Relaxed crystal structures

MgO (P63/mmc), relaxed in HSE06:
{"group": "P6_3/mmc", "cell": {"a": 2.947, "c": 10.022}, "sites": [["Mg", "2c", "1/3", "2/3", 0.25], ["Mg", "2a", 0, 0, 0], ["O", "4f", "1/3", "2/3", 0.6211]]}

LiYO2 (P63/mmc), relaxed in HSE06:
{"group": "P6_3/mmc", "cell": {"a": 3.466, "c": 11.467}, "sites": [["Li", "2c", "1/3", "2/3", 0.25], ["Y", "2a", 0, 0, 0], ["O", "4f", "1/3", "2/3", 0.096]]}

LiScO2 (P63/mmc), relaxed in HSE06:
{"group": "P6_3/mmc", "cell": {"a": 3.193, "c": 11.244}, "sites": [["Li", "2c", "1/3", "2/3", 0.25], ["Sc", "2a", 0, 0, 0], ["O", "4f", "1/3", "2/3", 0.0938]]}

SrMgO2 (P63/mmc), relaxed in HSE06:
{"group": "P6_3/mmc", "cell": {"a": 3.269, "c": 11.046}, "sites": [["Sr", "2c", "1/3", "2/3", 0.25], ["Mg", "2a", 0, 0, 0], ["O", "4f", "1/3", "2/3", 0.6057]]}
